Relaxed point defects in ZrTi5N4 (C2/m)

Each is one defect in a periodic cell, named by the atoms that it adds and removes. Nearby atoms may have rearranged, and its site needn't be the most stable one. Unless it was free, the lattice is the bulk crystal's, which may come from another functional.

O in place of one N atom (N39OTi50Zr10), relaxed in r2SCAN:
100
Lattice="4.8988 -7.6545 5.9697 4.8988 7.6545 5.9697 -13.0355 0 -0.0143" pbc="T T T"
N -10.906 0 0.449
Ti -8.923 0 0.786
N -0.307 -1.532 1.615
N -6.945 0 1.623
N -0.307 1.532 1.615
Ti -11.217 -1.528 1.871
Ti -11.217 1.528 1.871
Ti -4.877 0 1.967
Ti -7.518 -1.575 2.9
Ti -7.518 1.575 2.9
Ti -0.621 -3.071 3.02
Ti -0.612 0 3.027
Ti -0.621 3.071 3.02
Ti -3.268 -4.593 3.996
Ti -3.255 -1.532 3.995
Ti -3.255 1.532 3.995
Ti -3.268 4.593 3.996
Ti 3.076 -3.06 4.085
Ti 3.017 0 4.07
Ti 3.076 3.06 4.085
N -7.832 -3.047 4.338
O -7.838 0 4.345
N -7.832 3.047 4.338
N -1.203 -4.594 4.366
N -1.199 -1.533 4.365
N -1.199 1.533 4.365
N -1.203 4.594 4.366
Ti -5.75 -6.123 4.976
Ti -5.751 -3.058 4.977
Ti -5.716 0 4.976
Ti -5.751 3.058 4.977
Ti -5.75 6.123 4.976
Ti 0.783 -4.594 5.17
Ti 0.785 -1.528 5.17
Ti 0.785 1.528 5.17
Ti 0.783 4.594 5.17
N -3.726 -6.123 5.336
N -3.722 -3.06 5.335
N -3.716 0 5.339
N -3.722 3.06 5.335
N -3.726 6.123 5.336
N 2.768 -4.594 5.502
N 2.773 -1.531 5.5
N 2.773 1.531 5.5
N 2.768 4.594 5.502
Zr -8.135 -4.592 5.95
Zr -8.135 4.592 5.95
Zr -1.62 -6.129 5.961
Zr -1.618 -3.066 5.966
Zr 4.893 -1.548 6.002
Zr -1.619 0 5.966
Zr 4.893 1.548 6.002
Zr -1.618 3.066 5.966
Zr -1.62 6.129 5.961
N -6.006 -4.593 6.422
N -6.008 -1.528 6.416
N -6.008 1.528 6.416
N -6.006 4.593 6.422
N 0.486 -6.125 6.588
N 0.487 -3.067 6.59
N 0.486 0 6.592
N 0.487 3.067 6.59
N 0.486 6.125 6.588
Ti -4.024 -4.592 6.753
Ti -4.022 -1.532 6.755
Ti -4.022 1.532 6.755
Ti -4.024 4.592 6.753
Ti 2.51 -3.063 6.945
Ti 2.514 0 6.943
Ti 2.51 3.063 6.945
Ti 2.513 -6.124 6.95
Ti 2.513 6.124 6.95
N -2.035 -4.592 7.562
N 4.592 -3.058 7.584
N -2.033 -1.532 7.562
N 4.593 0 7.586
N -2.033 1.532 7.562
N 4.592 3.058 7.584
N -2.035 4.592 7.562
Ti -6.308 -3.061 7.838
Ti -6.312 0 7.836
Ti -6.308 3.061 7.838
Ti 0.035 -4.597 7.931
Ti 0.031 -1.533 7.929
Ti 0.031 1.533 7.929
Ti 0.035 4.597 7.931
Ti -2.615 -3.059 8.902
Ti -2.612 0 8.901
Ti -2.615 3.059 8.902
Ti 4.273 -1.525 8.997
Ti 4.273 1.525 8.997
Ti 1.627 0 9.967
Ti 7.975 -1.531 10.054
Ti 7.975 1.531 10.054
N -2.932 -1.53 10.308
N 3.695 0 10.333
N -2.932 1.53 10.308
Ti 5.682 0 11.146
N 7.667 0 11.473
Zr 9.797 0 11.938

One N vacancy (N39Ti50Zr10), relaxed in r2SCAN:
99
Lattice="4.8988 -7.6545 5.9697 4.8988 7.6545 5.9697 -13.0355 0 -0.0143" pbc="T T T"
N -10.922 0 0.516
Ti -8.92 0 0.906
N -0.357 -1.539 1.6
N -0.357 1.539 1.6
N -6.899 0 1.665
Ti -11.304 -1.529 1.896
Ti -4.794 0 1.94
Ti -11.304 1.529 1.896
Ti -7.353 -1.574 2.945
Ti -7.353 1.574 2.945
Ti -0.793 -3.071 2.983
Ti -0.777 0 2.992
Ti -0.793 3.071 2.983
Ti -3.358 -4.592 4.038
Ti 3.155 -3.041 4.047
Ti -3.333 -1.53 4.034
Ti 3.004 0 4.016
Ti -3.333 1.53 4.034
Ti 3.155 3.041 4.047
Ti -3.358 4.592 4.038
N -7.784 -3.049 4.34
N -7.784 3.049 4.34
N -1.26 -4.601 4.363
N -1.246 -1.538 4.357
N -1.246 1.538 4.357
N -1.26 4.601 4.363
Ti -5.743 -6.125 5.065
Ti 0.775 -4.592 5.082
Ti -5.746 -3.041 5.055
Ti 0.774 -1.528 5.083
Ti -5.679 0 5.078
Ti 0.774 1.528 5.083
Ti -5.746 3.041 5.055
Ti 0.775 4.592 5.082
Ti -5.743 6.125 5.065
N -3.745 -6.123 5.416
N 2.776 -4.591 5.424
N -3.736 -3.061 5.413
N 2.777 -1.534 5.423
N -3.716 0 5.427
N 2.777 1.534 5.423
N -3.736 3.061 5.413
N 2.776 4.591 5.424
N -3.745 6.123 5.416
Zr -8.136 -4.58 5.941
Zr -8.136 4.58 5.941
Zr -1.626 -6.135 5.978
Zr -1.616 -3.066 5.968
Zr 4.898 -1.54 5.986
Zr -1.609 0 5.966
Zr 4.898 1.54 5.986
Zr -1.616 3.066 5.968
Zr -1.626 6.135 5.978
N 0.497 -6.124 6.515
N -6.016 -4.59 6.491
N 0.502 -3.069 6.514
N -6.005 -1.531 6.493
N 0.506 0 6.524
N -6.005 1.531 6.493
N 0.502 3.069 6.514
N -6.016 4.59 6.491
N 0.497 6.124 6.515
Ti -4.02 -4.587 6.839
Ti 2.523 0 6.841
Ti -4.02 4.587 6.839
Ti 2.504 -6.125 6.866
Ti 2.505 -3.058 6.857
Ti -4.006 -1.534 6.852
Ti -4.006 1.534 6.852
Ti 2.505 3.058 6.857
Ti 2.504 6.125 6.866
N -1.977 -4.587 7.571
N 4.548 -3.054 7.576
N -1.966 -1.53 7.577
N 4.537 0 7.587
N -1.966 1.53 7.577
N 4.548 3.054 7.576
N -1.977 4.587 7.571
Ti 0.13 -4.597 7.893
Ti -6.381 -3.054 7.869
Ti 0.133 -1.532 7.891
Ti -6.397 0 7.855
Ti 0.133 1.532 7.891
Ti -6.381 3.054 7.869
Ti 0.13 4.597 7.893
Ti -2.444 -3.068 8.942
Ti 4.096 -1.522 8.948
Ti -2.429 0 8.941
Ti 4.096 1.522 8.948
Ti -2.444 3.068 8.942
Ti 8.041 -1.534 10.019
Ti 1.534 0 10.022
Ti 8.041 1.534 10.019
N -2.889 -1.527 10.315
N 3.639 0 10.327
N -2.889 1.527 10.315
Ti 5.667 0 11.066
N 7.67 0 11.396
Zr 9.79 0 11.937
